Relaxed crystal structures

Hg(CN)2 (I-42d), relaxed in r2SCAN+rVV10:
{"group": "I-42d", "cell": {"a": 9.52, "c": 8.651}, "sites": [["Hg", "8d", 0.1989, 0.25, 0.125], ["C", "16e", 0.0409, 0.6902, 0.42], ["N", "16e", 0.0795, 0.1906, 0.8125]]}

C3O6N8 (P21212), relaxed in r2SCAN+rVV10:
{"group": "P2_12_12", "cell": {"a": 7.537, "b": 16.843, "c": 6.343}, "sites": [["C", "4c", 0.0575, 0.1533, 0.229], ["C", "4c", 0.156, 0.8526, 0.0369], ["C", "4c", 0.1978, 0.1305, 0.3786], ["O", "4c", 0.0015, 0.6647, 0.653], ["O", "4c", 0.0128, 0.914, 0.6225], ["O", "4c", 0.1874, 0.5398, 0.8636], ["O", "4c", 0.1891, 0.7564, 0.5615], ["O", "4c", 0.1906, 0.504, 0.5345], ["O", "4c", 0.2193, 0.1458, 0.7497], ["N", "4c", 0.0377, 0.2272, 0.1456], ["N", "4c", 0.062, 0.8995, 0.165], ["N", "4c", 0.1003, 0.7762, 0.019], ["N", "4c", 0.0947, 0.4046, 0.1708], ["N", "4c", 0.1275, 0.1203, 0.6091], ["N", "4c", 0.1481, 0.6897, 0.6122], ["N", "4c", 0.2064, 0.3814, 0.0759], ["N", "4c", 0.2199, 0.549, 0.6787]]}

C8N2F4 (P212121), relaxed in r2SCAN+rVV10:
{"group": "P2_12_12_1", "cell": {"a": 5.485, "b": 10.417, "c": 12.279}, "sites": [["C", "4a", 0.0894, 0.1189, 0.1252], ["C", "4a", 0.0896, 0.0089, 0.0573], ["C", "4a", 0.0945, 0.4187, 0.4309], ["C", "4a", 0.0931, 0.6341, 0.2978], ["C", "4a", 0.2247, 0.0076, 0.4785], ["C", "4a", 0.225, 0.4577, 0.7861], ["C", "4a", 0.2242, 0.565, 0.8527], ["C", "4a", 0.2253, 0.7877, 0.6147], ["N", "4a", 0.0665, 0.0191, 0.4172], ["N", "4a", 0.067, 0.7151, 0.6063], ["F", "4a", 0.0523, 0.4418, 0.7127], ["F", "4a", 0.0502, 0.6518, 0.8429], ["F", "4a", 0.1009, 0.3155, 0.4931], ["F", "4a", 0.0965, 0.7362, 0.234]]}

C6O3N6 (P21), relaxed in r2SCAN+rVV10:
{"group": "P2_1", "cell": {"a": 5.829, "b": 7.483, "c": 9.028, "beta": 107.65}, "sites": [["C", "2a", 0.018, 0, 0.3911], ["C", "2a", 0.0826, 0.7105, 0.9309], ["C", "2a", 0.1374, 0.2011, 0.196], ["C", "2a", 0.1721, 0.109, 0.3382], ["C", "2a", 0.3387, 0.1188, 0.848], ["C", "2a", 0.4235, 0.6833, 0.0842], ["O", "2a", 0.0989, 0.8251, 0.0479], ["O", "2a", 0.5051, 0.2496, 0.3253], ["O", "2a", 0.4769, 0.5997, 0.4479], ["N", "2a", 0.108, 0.4068, 0.5672], ["N", "2a", 0.1474, 0.0608, 0.7983], ["N", "2a", 0.2771, 0.6187, 0.9463], ["N", "2a", 0.3343, 0.2819, 0.1915], ["N", "2a", 0.3284, 0.8072, 0.1503], ["N", "2a", 0.4001, 0.1382, 0.4247]]}

C6O3N6 (P212121), relaxed in r2SCAN+rVV10:
{"group": "P2_12_12_1", "cell": {"a": 8.867, "b": 27.171, "c": 3.514}, "sites": [["C", "4a", 0.2607, 0.1213, 0.2485], ["C", "4a", 0.0792, 0.1694, 0.4845], ["C", "4a", 0.0212, 0.097, 0.2211], ["C", "4a", 0.5149, 0.136, 0.3122], ["C", "4a", 0.9097, 0.222, 0.7813], ["C", "4a", 0.9181, 0.0228, 0.9803], ["N", "4a", 0.2261, 0.1633, 0.4283], ["N", "4a", 0.9706, 0.1374, 0.3913], ["N", "4a", 0.1642, 0.0869, 0.1318], ["N", "4a", 0.4107, 0.1125, 0.1724], ["N", "4a", 0.0355, 0.2127, 0.6557], ["N", "4a", 0.9119, 0.0629, 0.1333], ["O", "4a", 0.6221, 0.1549, 0.4284], ["O", "4a", 0.7997, 0.2356, 0.9216], ["O", "4a", 0.9041, 0.9845, 0.84]]}

C8N2F4 (C2), relaxed in r2SCAN+rVV10:
{"group": "C2", "cell": {"a": 10.269, "b": 8.653, "c": 4.521, "beta": 102.64}, "sites": [["C", "4c", 0.0499, 0.1379, 0.9142], ["C", "4c", 0.0967, -0.0024, 0.8294], ["C", "4c", 0.0481, 0.8581, 0.9135], ["C", "4c", 0.1042, 0.2768, 0.8277], ["N", "4c", 0.1503, 0.3881, 0.7534], ["F", "4c", 0.1874, -0.005, 0.6624], ["F", "4c", 0.0934, 0.7264, 0.8293]]}
